Relaxed structures: Cmm2 V2MoO8(010) on Cmcm Ta3N5(001)

4 cells of V2MoO8(010) on 3 of Ta3N5(001), with [10-1] along [1-10]; the film is strained by +2.7% and −0.8% in the plane and −0.2% along its normal. The learned potential PET-MAD placed the film on the substrate, for up to three pairs of terminations. DFT then relaxed up to 6 Å on each side of the interface, with the rest of the substrate held and the rest of the film rigid, and the same atoms of each slab alone.

The interface (12 Mo, 75 N, 96 O, 45 Ta and 24 V atoms), relaxed in r2SCAN+rVV10:
252
Lattice="-1.937 5.1202 0 -9.6851 -5.1202 0 0 0 67.2" pbc="T T F"
N -7.751 -3.101 6.926
N -5.814 2.02 6.926
N -1.94 2.02 6.926
Ta -9.688 -3.659 7.192
Ta -7.751 1.461 7.192
Ta -3.877 1.461 7.192
N -7.75 -0.303 7.648
N -3.876 -0.303 7.648
N -1.939 4.817 7.648
Ta -7.749 -1.88 8.752
Ta -3.875 -1.88 8.752
Ta -1.938 3.241 8.752
N -9.686 -2.613 8.861
N -5.812 -2.613 8.861
N -3.875 2.507 8.861
N -7.747 -0.463 10.259
N -3.873 -0.463 10.259
N -1.935 4.658 10.259
N -7.749 -3.133 10.663
N -5.812 1.987 10.663
N -1.938 1.987 10.663
Ta -9.683 -3.74 10.861
Ta -7.745 1.38 10.861
Ta -3.871 1.38 10.861
Ta -7.748 -1.369 12.073
Ta -3.874 -1.369 12.073
Ta -1.937 3.752 12.073
N -9.685 -1.963 12.213
N -5.811 -1.963 12.213
N -3.874 3.158 12.213
N -9.685 -4.639 12.681
N -7.748 0.482 12.681
N -3.874 0.482 12.681
Ta -9.685 -3.104 14.024
N -7.748 -2.426 14.024
Ta -7.748 2.016 14.024
Ta -3.874 2.016 14.024
N -5.811 2.694 14.024
N -1.937 2.694 14.024
N -9.685 -4.639 15.368
N -7.748 0.482 15.368
N -3.874 0.482 15.368
N -9.685 -1.963 15.836
N -5.811 -1.963 15.836
N -3.874 3.158 15.836
Ta -7.748 -1.369 15.976
Ta -3.874 -1.369 15.976
Ta -1.937 3.752 15.976
Ta -9.685 -3.752 17.209
Ta -7.748 1.368 17.209
Ta -3.874 1.368 17.209
N -7.748 -3.158 17.349
N -5.811 1.963 17.349
N -1.937 1.963 17.349
N -7.748 -0.482 17.817
N -3.874 -0.482 17.817
N -1.937 4.639 17.817
N -9.685 -2.694 19.16
N -5.811 -2.694 19.16
Ta -7.748 -2.016 19.16
Ta -3.874 -2.016 19.16
N -3.874 2.426 19.16
Ta -1.937 3.104 19.16
N -7.748 -0.482 20.504
N -3.874 -0.482 20.504
N -1.937 4.639 20.504
N -7.748 -3.158 20.972
N -5.811 1.963 20.972
N -1.937 1.963 20.972
Ta -9.685 -3.752 21.112
Ta -7.748 1.368 21.112
Ta -3.874 1.368 21.112
Ta -7.748 -1.369 22.345
Ta -3.874 -1.369 22.345
Ta -1.937 3.752 22.345
N -9.685 -1.963 22.485
N -5.811 -1.963 22.485
N -3.874 3.158 22.485
N -9.685 -4.639 22.953
N -7.748 0.482 22.953
N -3.874 0.482 22.953
Ta -9.685 -3.104 24.296
N -7.748 -2.426 24.296
Ta -7.748 2.016 24.296
Ta -3.874 2.016 24.296
N -5.811 2.694 24.296
N -1.937 2.694 24.296
N -9.685 -4.639 25.64
N -7.748 0.482 25.64
N -3.874 0.482 25.64
N -9.685 -1.963 26.108
N -5.811 -1.963 26.108
N -3.874 3.158 26.108
Ta -7.748 -1.369 26.248
Ta -3.874 -1.369 26.248
Ta -1.937 3.752 26.248
Ta -9.697 -3.717 27.455
Ta -7.742 1.406 27.455
Ta -3.871 1.36 27.493
N -7.751 -3.154 27.612
N -5.798 1.972 27.675
N -1.95 1.985 27.656
N -1.874 4.662 28.039
N -7.775 -0.468 28.054
N -3.876 -0.488 28.098
N -5.824 -2.651 29.424
Ta -7.752 -1.903 29.446
N -9.701 -2.607 29.453
Ta -2.011 3.269 29.504
Ta -3.815 -1.964 29.566
N -3.854 2.401 29.572
N -2.302 4.87 30.57
N -7.66 -0.507 30.724
N -3.708 -0.386 30.762
Ta -7.719 1.28 31.079
Ta -9.74 -3.681 31.167
N -5.834 1.871 31.287
N -7.77 -3.269 31.366
N -1.873 2.383 31.416
Ta -3.809 1.304 31.471
O -2.426 0.719 32.993
O -10.744 -0.632 33.058
O -7.945 1.242 33.087
O -3.567 3.23 33.083
O -9.633 -3.079 33.199
O -4.79 0.534 33.184
V -7.754 -2.966 33.332
V -1.561 3.002 33.271
O -7.386 -1.448 33.411
V -2.85 -0.813 33.576
V -6.231 1.357 33.652
O -4.187 -2.086 33.838
O -7.706 -3.441 35.131
O -1.753 2.932 35.125
O -2.618 -0.574 35.223
O -6.444 0.616 35.167
O -9.728 -3.087 36.93
Mo -7.94 -3.004 36.93
O -7.613 -1.34 36.936
O -4.807 -0.404 36.865
O -10.191 -0.35 36.879
Mo -1.512 3.402 36.933
O -5.353 2.371 37.016
Mo -3.026 -0.299 37.088
Mo -6.302 0.963 37.06
O -7.927 1.596 37.079
O -3.095 4.203 37.12
O -2.772 1.372 37.172
O -7.783 -3.402 38.836
O -2.941 -0.842 38.836
O -6.331 0.438 38.836
O -1.488 2.998 38.836
V -7.635 -3.036 40.563
O -7.128 -1.52 40.551
V -2.792 -0.476 40.563
O -10.518 -0.24 40.551
V -6.182 0.804 40.563
O -2.285 1.04 40.551
O -5.675 2.32 40.551
V -1.34 3.364 40.563
O -9.474 -2.721 40.958
O -4.631 -0.161 40.958
O -8.021 1.119 40.958
O -3.179 3.68 40.958
O -7.779 -3.361 42.529
O -2.936 -0.801 42.529
O -6.326 0.479 42.529
O -1.484 3.04 42.529
V -9.327 -2.398 42.919
O -5.429 -2.163 42.93
O -8.819 -0.883 42.93
V -4.484 0.162 42.919
O -0.587 0.398 42.93
V -7.874 1.442 42.919
O -3.977 1.678 42.93
V -3.031 4.002 42.919
O -9.478 -2.763 44.65
O -4.636 -0.203 44.65
O -8.026 1.077 44.65
O -3.183 3.637 44.65
O -7.8 -3.518 46.533
Mo -9.287 -2.489 46.529
O -5.369 -2.183 46.529
O -2.958 -0.958 46.533
O -8.759 -0.903 46.529
Mo -4.444 0.071 46.529
O -6.348 0.322 46.533
O -0.526 0.377 46.529
Mo -7.834 1.351 46.529
O -3.916 1.657 46.529
O -1.505 2.882 46.533
Mo -2.992 3.912 46.529
O -9.478 -2.762 48.412
O -4.636 -0.202 48.412
O -8.025 1.078 48.412
O -3.183 3.638 48.412
V -9.33 -2.396 50.139
O -5.433 -2.16 50.127
O -8.823 -0.88 50.127
V -4.487 0.164 50.139
O -0.59 0.4 50.127
V -7.877 1.444 50.139
O -3.98 1.68 50.127
V -3.034 4.004 50.139
O -7.779 -3.361 50.534
O -2.936 -0.8 50.534
O -6.326 0.479 50.534
O -1.484 3.04 50.534
O -9.474 -2.721 52.105
O -4.631 -0.161 52.105
O -8.021 1.119 52.105
O -3.179 3.68 52.105
V -7.632 -3.038 52.496
O -7.124 -1.523 52.506
V -2.789 -0.478 52.496
O -10.514 -0.242 52.506
V -6.179 0.802 52.496
O -2.282 1.038 52.506
O -5.672 2.318 52.506
V -1.336 3.362 52.496
O -7.784 -3.403 54.227
O -2.941 -0.843 54.227
O -6.331 0.437 54.227
O -1.488 2.998 54.227
Mo -7.662 -3.114 56.111
O -9.524 -2.884 56.108
O -7.076 -1.546 56.107
Mo -2.82 -0.554 56.111
O -10.466 -0.266 56.107
O -4.681 -0.324 56.108
Mo -6.209 0.726 56.111
O -8.071 0.956 56.108
O -2.234 1.014 56.107
O -5.624 2.294 56.107
Mo -1.367 3.286 56.111
O -3.229 3.516 56.108
O -7.794 -3.412 57.998
O -2.952 -0.851 57.998
O -6.341 0.429 57.998
O -1.499 2.989 57.998
V -7.682 -3.259 59.738
V -2.84 -0.699 59.738
V -6.229 0.581 59.738
V -1.387 3.141 59.738
O -7.214 -1.747 59.961
O -10.604 -0.466 59.961
O -2.372 0.814 59.961
O -5.761 2.094 59.961
O -9.65 -2.904 60.151
O -4.808 -0.344 60.151
O -8.198 0.936 60.151
O -3.355 3.496 60.151

The strained slab of Cmm2 V2MoO8(010) alone (12 Mo, 96 O and 24 V atoms), relaxed in r2SCAN+rVV10:
132
Lattice="-1.937 5.1202 0 -9.6851 -5.1202 0 0 0 40.96" pbc="T T F"
O -6.051 0.129 6.581
O -2.87 -0.183 6.734
O -9.69 -3.001 7.132
O -8.46 1.364 7.158
O -3.022 2.947 7.295
O -10.604 -0.438 7.525
O -5.946 2.588 7.525
V -6.765 1.029 7.646
V -1.314 3.157 7.745
V -4.592 3.71 7.692
V -8.006 -3.028 7.829
O -7.703 -1.479 7.965
O -2.706 -0.799 9.349
O -6.344 0.524 9.338
O -8.009 -3.571 9.493
O -1.318 2.873 9.465
O -6.511 -1.826 11.127
Mo -2.502 -0.649 11.241
O -4.382 0.005 11.174
O -8.029 0.606 11.238
Mo -6.018 0.69 11.184
O -5.731 2.361 11.234
O -3.146 3.241 11.249
Mo -7.38 -3.276 11.257
Mo -10.819 -1.79 11.293
O -10.687 -0.096 11.308
O -1.673 0.825 11.32
O -9.142 -2.292 11.362
O -7.742 -3.466 13.083
O -2.899 -0.906 13.083
O -6.289 0.374 13.083
O -1.447 2.934 13.083
V -7.593 -3.1 14.811
O -7.086 -1.584 14.799
V -2.751 -0.54 14.811
O -10.476 -0.304 14.799
V -6.141 0.74 14.811
O -2.244 0.976 14.799
O -5.633 2.256 14.799
V -1.298 3.3 14.811
O -9.432 -2.784 15.205
O -4.59 -0.224 15.205
O -7.979 1.056 15.205
O -3.137 3.616 15.205
O -7.737 -3.424 16.776
O -2.895 -0.864 16.776
O -6.285 0.416 16.776
O -1.442 2.976 16.776
V -9.285 -2.462 17.167
O -5.388 -2.226 17.178
O -8.778 -0.946 17.178
V -4.442 0.098 17.167
O -0.545 0.334 17.178
V -7.832 1.378 17.167
O -3.935 1.614 17.178
V -2.99 3.938 17.167
O -9.437 -2.826 18.898
O -4.594 -0.266 18.898
O -7.984 1.014 18.898
O -3.142 3.574 18.898
O -7.759 -3.581 20.781
Mo -9.245 -2.552 20.777
O -5.327 -2.246 20.777
O -8.717 -0.966 20.777
O -2.916 -1.021 20.781
Mo -4.403 0.008 20.777
O -6.306 0.259 20.781
O -0.485 0.314 20.777
Mo -7.793 1.288 20.777
O -3.874 1.594 20.777
O -1.463 2.819 20.781
Mo -2.95 3.848 20.777
O -9.437 -2.826 22.66
O -4.594 -0.266 22.66
O -7.984 1.014 22.66
O -3.141 3.574 22.66
V -9.288 -2.46 24.387
O -5.391 -2.224 24.375
O -8.781 -0.944 24.375
V -4.446 0.1 24.387
O -0.549 0.336 24.375
V -7.835 1.38 24.387
O -3.938 1.616 24.375
V -2.993 3.94 24.387
O -7.737 -3.424 24.782
O -2.895 -0.864 24.782
O -6.285 0.416 24.782
O -1.442 2.976 24.782
O -9.432 -2.784 26.353
O -4.59 -0.224 26.353
O -7.979 1.056 26.353
O -3.137 3.616 26.353
V -7.59 -3.102 26.743
V -2.748 -0.542 26.743
V -6.137 0.738 26.743
V -1.295 3.299 26.743
O -7.083 -1.586 26.754
O -10.473 -0.306 26.754
O -2.24 0.974 26.754
O -5.63 2.254 26.754
O -7.742 -3.466 28.474
O -2.899 -0.906 28.474
O -6.289 0.374 28.474
O -1.447 2.934 28.474
Mo -7.62 -3.178 30.359
O -9.482 -2.948 30.356
O -7.035 -1.61 30.355
Mo -2.778 -0.618 30.359
O -4.64 -0.388 30.356
O -10.424 -0.33 30.355
Mo -6.168 0.662 30.359
O -8.03 0.892 30.356
O -2.192 0.95 30.355
O -5.582 2.231 30.355
Mo -1.325 3.223 30.359
O -3.187 3.453 30.356
O -7.752 -3.475 32.245
O -2.91 -0.915 32.245
O -6.3 0.365 32.245
O -1.457 2.925 32.245
V -7.641 -3.323 33.986
V -2.798 -0.763 33.986
V -6.188 0.517 33.986
V -1.345 3.077 33.986
O -7.173 -1.81 34.208
O -10.562 -0.53 34.208
O -2.33 0.75 34.208
O -5.72 2.03 34.208
O -9.609 -2.968 34.398
O -4.766 -0.408 34.398
O -8.156 0.872 34.398
O -3.313 3.432 34.398
